Relaxed structures from a DFT study of the aqueous cleavage of the Si-O bond of Si(OSiH3)F2-OSiH3 (a cluster model of SiO2) by NH2O⁻; 3 further explicit waters

They can include metastable forms and fragments. Learned potentials proposed many of the starting structures.

The reactants' complex (2 F, 14 H, 1 N, 6 O and 3 Si atoms, charge -1, singlet), relaxed in B3LYP-D4 in a continuum of water:
26
pbc="F F F"
F 1.444 -0.321 1.302
Si 1.946 -1.291 0.135
F 3.129 -2.103 0.854
O 0.845 -2.381 -0.249
Si -0.524 -2.732 -1.122
O 2.632 -0.484 -1.058
Si 2.471 0.589 -2.314
O -1.6 0.991 1.072
N -1.749 -0.127 1.962
O -3.521 2.644 1.574
O -0.192 0.282 -0.959
O 0.346 2.458 2.021
H -0.591 -4.212 -1.16
H -0.412 -2.215 -2.502
H -1.726 -2.209 -0.442
H 1.45 0.123 -3.275
H 2.162 1.941 -1.804
H 3.794 0.609 -2.98
H -2.246 -0.852 1.432
H -0.809 -0.516 2.097
H -3.269 3.097 2.391
H 1.127 1.899 1.898
H -0.789 0.571 -0.178
H -2.759 1.99 1.39
H -0.416 1.893 1.664
H -0.743 0.355 -1.749

The products' complex (2 F, 14 H, 1 N, 6 O and 3 Si atoms, charge -1, singlet), relaxed in B3LYP-D4 in a continuum of water:
26
pbc="F F F"
F 2.304 -1.545 1.759
Si 0.917 -1.369 0.754
F -0.503 -1.203 -0.191
O 1.819 -0.7 -0.473
Si 3.386 -0.24 -0.644
O -0.985 2.07 -0.229
Si 0.254 2.354 -1.274
O 0.316 -0.354 1.972
N -0.885 0.401 1.816
O 0.642 -3.019 0.79
O -3.53 1.194 -1.03
O -3.2 -1.473 -0.142
H 4.299 -1.411 -0.605
H 3.797 0.727 0.403
H 3.51 0.412 -1.97
H -0.004 3.671 -1.909
H 1.559 2.409 -0.567
H 0.332 1.329 -2.345
H -0.903 1.393 0.544
H -1.67 -0.26 1.832
H -3.462 -2.149 -0.785
H -2.219 -1.476 -0.157
H -2.648 1.556 -0.795
H -3.478 0.254 -0.752
H 1.301 -3.502 1.308
H -0.949 0.93 2.69

An intermediate (2 F, 14 H, 1 N, 6 O and 3 Si atoms, charge -1, singlet), relaxed in B3LYP-D4 in a continuum of water:
26
pbc="F F F"
F -0.537 -0.924 -0.806
Si -0.554 -0.067 0.779
F -0.546 0.706 2.282
O -1.791 -1.072 1.255
Si -2.609 -2.307 0.539
O 1.03 -0.58 1.005
Si 1.979 -1.625 0.142
O -0.506 0.128 -3.248
N -0.86 1.418 -2.75
O 1.126 3.268 0.689
O -0.838 1.373 0.009
O 2.594 1.387 2.246
H -1.713 -3.438 0.196
H -3.609 -2.782 1.528
H -3.328 -1.862 -0.679
H 2.301 -1.099 -1.206
H 3.241 -1.755 0.91
H 1.352 -2.962 0.025
H -0.16 2.067 -3.123
H -1.748 1.665 -3.197
H 0.396 2.659 0.441
H 2.011 0.66 1.934
H -0.456 -0.416 -2.432
H 1.699 2.713 1.26
H 2.399 1.472 3.192
H -0.873 1.373 -0.991

An intermediate (2 F, 14 H, 1 N, 6 O and 3 Si atoms, charge -1, singlet), relaxed in B3LYP-D4 in a continuum of water:
26
pbc="F F F"
F 1.802 -2.118 0.315
Si 0.925 -0.752 -0.244
F 1.355 -1.077 -1.868
O 2.357 0.247 -0.073
Si 2.759 1.305 1.089
O -0.093 0.612 -0.662
Si -0.044 1.747 -1.822
O 0.536 -0.447 1.572
N -0.583 0.329 1.854
O -0.521 -1.803 -0.392
O -2.35 -1.374 -2.322
O -2.462 -1.707 1.44
H 1.661 2.244 1.454
H 3.887 2.137 0.582
H 3.234 0.661 2.346
H -0.323 1.194 -3.174
H -1.091 2.761 -1.52
H 1.265 2.453 -1.885
H -0.744 0.967 1.049
H -1.427 -0.281 1.957
H -3.281 -1.424 1.007
H -1.794 -1.798 0.703
H -2.741 -0.512 -2.12
H -1.649 -1.501 -1.627
H -0.256 -2.734 -0.374
H -0.422 0.87 2.713

A reactant or product on its own (2 F, 5 H, 1 N, 2 O and 2 Si atoms, singlet), relaxed in B3LYP-D4 in a continuum of water:
12
pbc="F F F"
N -2.404 0.586 1.242
O -1.391 0.135 0.3
Si 0.119 0.498 0.787
F 0.284 2.067 1.016
F 0.425 -0.148 2.214
O 1.161 -0.01 -0.293
Si 1.803 -0.836 -1.579
H -3.023 1.168 0.67
H -2.933 -0.267 1.452
H 0.703 -1.483 -2.327
H 2.514 0.139 -2.432
H 2.741 -1.849 -1.05
